Relaxed structures from a DFT study of Hf(OtBu)4 adsorbed on bare Cu2O(111)

They can include metastable forms and reference structures, such as a clean host or a free molecule. Learned potentials proposed many of the starting structures, and made any amorphous part.

A slab (C16Cu64H36HfO36), relaxed in r2SCAN+rVV10 with the first 48 atoms held:
153
Lattice="11.9648 0 0 -5.9824 10.3618 0 0 0 33" pbc="T T F"
O 3.5 1.739 5
O 9.482 1.739 5
O 0.509 6.92 5
O 6.491 6.92 5
Cu -1.04 2.603 5.627
Cu 4.942 2.603 5.627
Cu -4.031 7.784 5.627
Cu 1.951 7.784 5.627
Cu 3.378 0.077 5.687
Cu 9.361 0.077 5.687
Cu 2.124 2.662 5.716
Cu 8.107 2.662 5.716
Cu 0.387 5.258 5.687
Cu 6.369 5.258 5.687
Cu -0.867 7.843 5.716
Cu 5.116 7.843 5.716
O 0.505 3.472 6.111
O 6.487 3.472 6.111
O -2.486 8.653 6.111
O 3.496 8.653 6.111
Cu -2.011 4.684 6.224
Cu 3.971 4.684 6.224
Cu -5.002 9.865 6.224
Cu 0.98 9.865 6.224
O -0.15 0.395 7.472
O 5.833 0.395 7.472
O -3.141 5.576 7.472
O 2.841 5.576 7.472
Cu 0.05 3.676 7.914
Cu 6.032 3.676 7.914
Cu -2.941 8.857 7.914
Cu 3.041 8.857 7.914
Cu 1.334 1.229 8.211
Cu 4.325 1.218 8.158
Cu 7.316 1.229 8.211
Cu 10.307 1.218 8.158
Cu -1.658 6.41 8.211
Cu 1.334 6.399 8.158
Cu 4.325 6.41 8.211
Cu 7.316 6.399 8.158
Cu 2.772 3.872 8.253
Cu 8.754 3.872 8.253
Cu -0.219 9.053 8.253
Cu 5.763 9.053 8.253
O 2.842 2.11 8.836
O 8.824 2.11 8.836
O -0.149 7.291 8.836
O 5.833 7.291 8.836
O 5.664 3.953 9.726
O -3.313 9.03 9.741
O 2.717 8.993 9.738
O -0.106 3.706 9.773
Cu 7.268 4.696 10.312
Cu -3.197 7.274 10.334
Cu -1.764 9.937 10.254
Cu 5.699 2.232 10.425
Cu -1.597 4.596 10.43
Cu 1.242 9.944 10.359
Cu -0.188 1.998 10.515
Cu 1.317 4.645 10.52
Cu 4.189 4.771 10.524
Cu 2.671 7.282 10.505
Cu -4.794 9.844 10.526
Cu 4.183 9.88 10.511
Cu 2.917 1.96 10.647
Cu -0.378 7.167 10.644
Cu 5.59 7.369 10.649
Cu 8.724 2.233 10.652
O -3.119 5.511 10.919
O 5.713 0.469 10.973
O 11.675 0.31 11.305
O 2.708 5.59 11.318
O 2.99 1.802 12.475
O 8.63 2.381 12.479
Cu 7.904 5.908 12.509
O -0.611 7.077 12.474
O 5.322 7.488 12.469
Cu 8.415 0.549 12.633
Cu 1.427 2.78 12.593
Cu -0.851 9.973 12.566
Cu -1.619 2.995 12.709
Cu -0.273 5.305 12.743
Cu 0.831 8.193 12.745
Cu 3.714 8.363 12.674
Cu 4.355 2.995 12.813
Cu 7.114 3.366 12.819
Cu 5.523 5.71 12.896
Cu 2.729 0.045 12.965
Cu -2.133 7.943 13.021
Cu 6.974 8.119 12.963
Cu -0.256 0.752 13.119
Cu 2.364 5.284 13.133
O 2.221 9.219 13.223
O -0.016 3.614 13.435
O 5.619 4.046 13.557
O -3.531 8.799 13.753
H -2.434 5.074 14.609
H 4.934 9.1 14.65
H 9.175 0.482 14.835
H 4.181 6.53 14.81
O -0.249 1.334 14.932
H 2.092 7.691 14.866
O 1.881 4.982 14.952
H 3.464 0.334 15.248
H 8.849 3.58 15.277
Hf 0.682 3.237 15.363
H 4.586 2.583 15.476
C 9.079 4.623 15.503
H 6.468 9.235 15.542
H 4.412 4.949 15.572
C 5.39 9.395 15.604
H 8.138 5.144 15.702
C 3.98 5.939 15.712
C 9.552 0.73 15.831
C 1.862 7.243 15.833
C 11.049 0.483 15.919
H 9.328 1.774 16.044
C 2.483 5.863 15.964
H -1.212 6.66 15.974
H 0.781 7.198 15.956
C 3.28 0.283 16.325
O 2.117 2.383 16.348
O -0.72 4.049 16.393
H 4.979 8.74 16.375
H 9.016 0.104 16.549
H 4.485 6.433 16.545
H -3.636 10.105 16.477
C 4.519 2.419 16.555
H 2.266 7.908 16.601
C -1.929 4.753 16.685
H -1.89 10.069 16.775
C 3.225 1.69 16.909
H 5.382 1.823 16.863
C -1.606 6.228 16.896
H 4.582 3.386 17.055
H -2.511 6.778 17.162
C -0.423 0.815 17.323
H 0.634 0.59 17.426
C 2.212 5.323 17.364
H 2.712 4.373 17.53
H 1.142 5.189 17.535
H -0.586 1.866 17.571
H -0.872 6.359 17.694
H 9.19 3.099 17.802
H 10.984 0.216 18.046
C 9.435 4.152 17.95
H 2.579 6.043 18.098
H 8.522 4.681 18.227
C 3.06 1.636 18.428
H 2.167 1.077 18.712
H 2.978 2.642 18.842
H -1.818 4.229 18.774
H 3.926 1.149 18.882

A slab (C16Cu64H36HfO36), relaxed in r2SCAN+rVV10 with the first 48 atoms held:
153
Lattice="11.9648 0 0 -5.9824 10.3618 0 0 0 33" pbc="T T F"
O 3.5 1.739 5
O 9.482 1.739 5
O 0.509 6.92 5
O 6.491 6.92 5
Cu -1.04 2.603 5.627
Cu 4.942 2.603 5.627
Cu -4.031 7.784 5.627
Cu 1.951 7.784 5.627
Cu 3.378 0.077 5.687
Cu 9.361 0.077 5.687
Cu 2.124 2.662 5.716
Cu 8.107 2.662 5.716
Cu 0.387 5.258 5.687
Cu 6.369 5.258 5.687
Cu -0.867 7.843 5.716
Cu 5.116 7.843 5.716
O 0.505 3.472 6.111
O 6.487 3.472 6.111
O -2.486 8.653 6.111
O 3.496 8.653 6.111
Cu -2.011 4.684 6.224
Cu 3.971 4.684 6.224
Cu -5.002 9.865 6.224
Cu 0.98 9.865 6.224
O -0.15 0.395 7.472
O 5.833 0.395 7.472
O -3.141 5.576 7.472
O 2.841 5.576 7.472
Cu 0.05 3.676 7.914
Cu 6.032 3.676 7.914
Cu -2.941 8.857 7.914
Cu 3.041 8.857 7.914
Cu 1.334 1.229 8.211
Cu 4.325 1.218 8.158
Cu 7.316 1.229 8.211
Cu 10.307 1.218 8.158
Cu -1.658 6.41 8.211
Cu 1.334 6.399 8.158
Cu 4.325 6.41 8.211
Cu 7.316 6.399 8.158
Cu 2.772 3.872 8.253
Cu 8.754 3.872 8.253
Cu -0.219 9.053 8.253
Cu 5.763 9.053 8.253
O 2.842 2.11 8.836
O 8.824 2.11 8.836
O -0.149 7.291 8.836
O 5.833 7.291 8.836
O -0.319 3.631 9.747
O 5.759 3.958 9.741
O -3.228 9.072 9.734
O 2.828 8.968 9.766
Cu 1.32 9.925 10.276
Cu -1.716 9.978 10.339
Cu 5.799 2.235 10.419
Cu -1.734 4.617 10.432
Cu 4.187 4.717 10.379
Cu 7.283 4.777 10.409
Cu 2.724 7.225 10.405
Cu -3.165 7.341 10.433
Cu -0.259 1.944 10.528
Cu 1.157 4.511 10.457
Cu -4.709 9.901 10.518
Cu 8.668 1.891 10.638
Cu -0.118 7.037 10.645
Cu 4.294 9.793 10.572
Cu 2.913 2.193 10.663
Cu 5.901 7.373 10.659
O 5.803 0.473 10.948
O 2.616 5.481 11.04
O -3.162 5.597 11.082
O 11.738 0.28 11.361
O 8.464 1.702 12.457
O 3.012 2.31 12.499
O -0.114 6.798 12.476
O 5.996 7.48 12.493
Cu 0.168 9.78 12.481
Cu 3.1 0.473 12.684
Cu 1.256 2.817 12.714
Cu 3.514 5.707 12.699
Cu -1.482 8.021 12.675
Cu -4.358 8.364 12.659
Cu 10.007 2.627 12.802
Cu 7.214 2.993 12.848
Cu -0.398 5.015 12.807
Cu 4.504 3.318 12.881
Cu 8.831 4.96 12.879
Cu 4.3 8.046 12.929
Cu 2.584 10.275 12.921
Cu 5.956 5.71 12.956
Cu 1.383 7.749 12.989
Cu -0.027 0.492 13.207
O -2.803 9.106 13.201
O -0.379 3.286 13.482
O 5.98 4.052 13.629
O 2.78 8.643 13.682
H -2.776 6.365 14.102
H 2.506 4.789 14.459
H 6.409 8.649 14.778
O 0.04 0.96 15.027
H 8.406 4.954 15.008
H -0.768 7.455 14.993
H -3.514 10.01 15.031
C -3.134 5.968 15.081
H 7.482 2.599 15.272
H 1.307 5.814 15.288
H 8.703 0.344 15.358
C 2.278 5.326 15.4
H 8.03 6.646 15.384
Hf -0.527 3.027 15.546
O -1.057 4.939 15.601
H 3.044 6.091 15.558
H 3.792 3.065 15.689
H 4.934 9.009 15.698
C 6.026 9.008 15.741
C 0.579 0.042 16.027
C 2.099 0.075 15.964
C -1.928 5.952 16.033
C -1.196 7.291 15.986
H 2.444 1.105 16.057
H -1.869 8.123 16.203
O 1.236 3.35 16.316
C 8.536 0.384 16.439
C 7.451 2.611 16.366
O 9.839 2.407 16.461
H 6.349 8.305 16.514
C 3.591 3.588 16.629
C 2.252 4.315 16.552
H 1.564 10.331 16.644
H 6.502 2.168 16.677
H 7.462 3.651 16.695
H -0.379 7.297 16.711
H 4.408 4.293 16.8
H -3.462 9.856 16.79
C 8.632 1.827 16.931
H 3.294 10.101 16.913
C 0.142 0.477 17.426
H 3.58 2.857 17.44
H 11.026 0.484 17.525
H 9.079 4.702 17.514
C -2.395 5.671 17.46
H 0.534 1.467 17.672
H 0.971 5.528 17.789
H -3.086 6.445 17.805
C 1.94 5.032 17.862
H -1.533 5.656 18.13
H 2.701 5.78 18.094
H -5.429 10.14 18.158
C 8.62 1.877 18.457
H 1.9 4.308 18.679
H 7.706 1.426 18.848
H 8.671 2.91 18.808
H 9.474 1.335 18.867
